Relaxed structures: CsAgAu2Se2

In CsAgAu2Se2, every Cs atom was replaced by Na, K or Rb. Each began in the structure of CsAgAu2Se2, and the atoms and the lattice relaxed within its symmetry.

CsAgAu2Se2 (C2/m), relaxed in LDA (VASP):
{"group": "C2/m", "cell": {"a": 9.979, "b": 6.1, "c": 5.567, "beta": 93.28}, "sites": [["Ag", "2d", 0, 0.5, 0.5], ["Au", "4f", 0.25, 0.25, 0.5], ["Cs", "2a", 0, 0, 0], ["Se", "4i", 0.1666, 0.5, 0.1846]]}

CsAgAu2Se2 (C2/m), relaxed in r2SCAN+D3(BJ)-ATM (our DFT code):
{"group": "C2/m", "cell": {"a": 10.243, "b": 6.457, "c": 5.561, "beta": 94.39}, "sites": [["Ag", "2d", 0, 0.5, 0.5], ["Au", "4f", 0.25, 0.25, 0.5], ["Cs", "2a", 0, 0, 0], ["Se", "4i", 0.1694, 0.5, 0.1931]]}

CsAgAu2Se2 (C2/m), relaxed in optB88-vdW (CP2K) (doubtful: it relaxed to a cell whose proportions differ from the given one's by over 8%):
{"group": "C2/m", "cell": {"a": 10.458, "b": 6.603, "c": 5.447, "beta": 94.39}, "sites": [["Ag", "2d", 0, 0.5, 0.5], ["Au", "4f", 0.25, 0.25, 0.5], ["Cs", "2a", 0, 0, 0], ["Se", "4i", 0.1698, 0.5, 0.1844]]}

NaAgAu2Se2 (C2/m), unstable to distortion according to a learned potential, relaxed in PBEsol (our DFT code):
{"group": "C2/m", "cell": {"a": 9.154, "b": 6.889, "c": 4.821, "beta": 94.25}, "sites": [["Ag", "2d", 0, 0.5, 0.5], ["Au", "4f", 0.25, 0.25, 0.5], ["Na", "2a", 0, 0, 0], ["Se", "4i", 0.1978, 0.5, 0.1485]]}

NaAgAu2Se2 (C2/m), unstable to distortion according to a learned potential, relaxed in r2SCAN+D3(BJ)-ATM (our DFT code):
{"group": "C2/m", "cell": {"a": 8.989, "b": 7.304, "c": 4.73, "beta": 98.46}, "sites": [["Ag", "2d", 0, 0.5, 0.5], ["Au", "4f", 0.25, 0.25, 0.5], ["Na", "2a", 0, 0, 0], ["Se", "4i", 0.2064, 0.5, 0.1569]]}

NaAgAu2Se2 (C2/m), unstable to distortion according to a learned potential, relaxed in optB88-vdW (CP2K):
{"group": "C2/m", "cell": {"a": 9.098, "b": 7.467, "c": 4.723, "beta": 99.78}, "sites": [["Ag", "2d", 0, 0.5, 0.5], ["Au", "4f", 0.25, 0.25, 0.5], ["Na", "2a", 0, 0, 0], ["Se", "4i", 0.2074, 0.5, 0.1521]]}

KAgAu2Se2 (C2/m), relaxed in PBEsol (our DFT code):
{"group": "C2/m", "cell": {"a": 9.865, "b": 6.05, "c": 5.498, "beta": 92.29}, "sites": [["Ag", "2d", 0, 0.5, 0.5], ["Au", "4f", 0.25, 0.25, 0.5], ["K", "2a", 0, 0, 0], ["Se", "4i", 0.1722, 0.5, 0.1723]]}

KAgAu2Se2 (C2/m), relaxed in r2SCAN+D3(BJ)-ATM (our DFT code):
{"group": "C2/m", "cell": {"a": 9.83, "b": 6.216, "c": 5.433, "beta": 93.23}, "sites": [["Ag", "2d", 0, 0.5, 0.5], ["Au", "4f", 0.25, 0.25, 0.5], ["K", "2a", 0, 0, 0], ["Se", "4i", 0.1752, 0.5, 0.1698]]}

KAgAu2Se2 (C2/m), relaxed in optB88-vdW (CP2K):
{"group": "C2/m", "cell": {"a": 9.949, "b": 6.364, "c": 5.375, "beta": 93.59}, "sites": [["Ag", "2d", 0, 0.5, 0.5], ["Au", "4f", 0.25, 0.25, 0.5], ["K", "2a", 0, 0, 0], ["Se", "4i", 0.1763, 0.5, 0.1622]]}

RbAgAu2Se2 (C2/m), relaxed in LDA (VASP):
{"group": "C2/m", "cell": {"a": 9.865, "b": 5.971, "c": 5.399, "beta": 92.35}, "sites": [["Ag", "2d", 0, 0.5, 0.5], ["Au", "4f", 0.25, 0.25, 0.5], ["Rb", "2a", 0, 0, 0], ["Se", "4i", 0.1688, 0.5, 0.1678]]}

RbAgAu2Se2 (C2/m), relaxed in r2SCAN+D3(BJ)-ATM (our DFT code):
{"group": "C2/m", "cell": {"a": 10.017, "b": 6.276, "c": 5.496, "beta": 93.61}, "sites": [["Ag", "2d", 0, 0.5, 0.5], ["Au", "4f", 0.25, 0.25, 0.5], ["Rb", "2a", 0, 0, 0], ["Se", "4i", 0.1719, 0.5, 0.179]]}

RbAgAu2Se2 (C2/m), relaxed in optB88-vdW (CP2K):
{"group": "C2/m", "cell": {"a": 10.175, "b": 6.403, "c": 5.426, "beta": 93.78}, "sites": [["Ag", "2d", 0, 0.5, 0.5], ["Au", "4f", 0.25, 0.25, 0.5], ["Rb", "2a", 0, 0, 0], ["Se", "4i", 0.1723, 0.5, 0.1708]]}

RbAgAu2Se2 (C2/m), held on the lattice of CsAgAu2Se2, relaxed in r2SCAN (our DFT code):
{"group": "C2/m", "cell": {"a": 10.173, "b": 6.498, "c": 5.875, "beta": 95.11}, "sites": [["Ag", "2d", 0, 0.5, 0.5], ["Au", "4f", 0.25, 0.25, 0.5], ["Rb", "2a", 0, 0, 0], ["Se", "4i", 0.1709, 0.5, 0.2069]]}

RbAgAu2Se2 (C2/m), held on the lattice of CsAgAu2Se2, relaxed in PBEsol (our DFT code):
{"group": "C2/m", "cell": {"a": 10.047, "b": 6.233, "c": 5.878, "beta": 94.1}, "sites": [["Ag", "2d", 0, 0.5, 0.5], ["Au", "4f", 0.25, 0.25, 0.5], ["Rb", "2a", 0, 0, 0], ["Se", "4i", 0.1682, 0.5, 0.2013]]}

RbAgAu2Se2 (C2/m), held on the lattice of CsAgAu2Se2, relaxed in r2SCAN+D3(BJ)-ATM (our DFT code):
{"group": "C2/m", "cell": {"a": 10.241, "b": 6.455, "c": 5.565, "beta": 94.38}, "sites": [["Ag", "2d", 0, 0.5, 0.5], ["Au", "4f", 0.25, 0.25, 0.5], ["Rb", "2a", 0, 0, 0], ["Se", "4i", 0.1711, 0.5, 0.1913]]}

RbAgAu2Se2 (C2/m), held on the lattice of CsAgAu2Se2, relaxed in optB88-vdW (CP2K) (doubtful: it relaxed to a cell whose proportions differ from the given one's by over 8%):
{"group": "C2/m", "cell": {"a": 10.458, "b": 6.603, "c": 5.447, "beta": 94.39}, "sites": [["Ag", "2d", 0, 0.5, 0.5], ["Au", "4f", 0.25, 0.25, 0.5], ["Rb", "2a", 0, 0, 0], ["Se", "4i", 0.1716, 0.5, 0.1823]]}
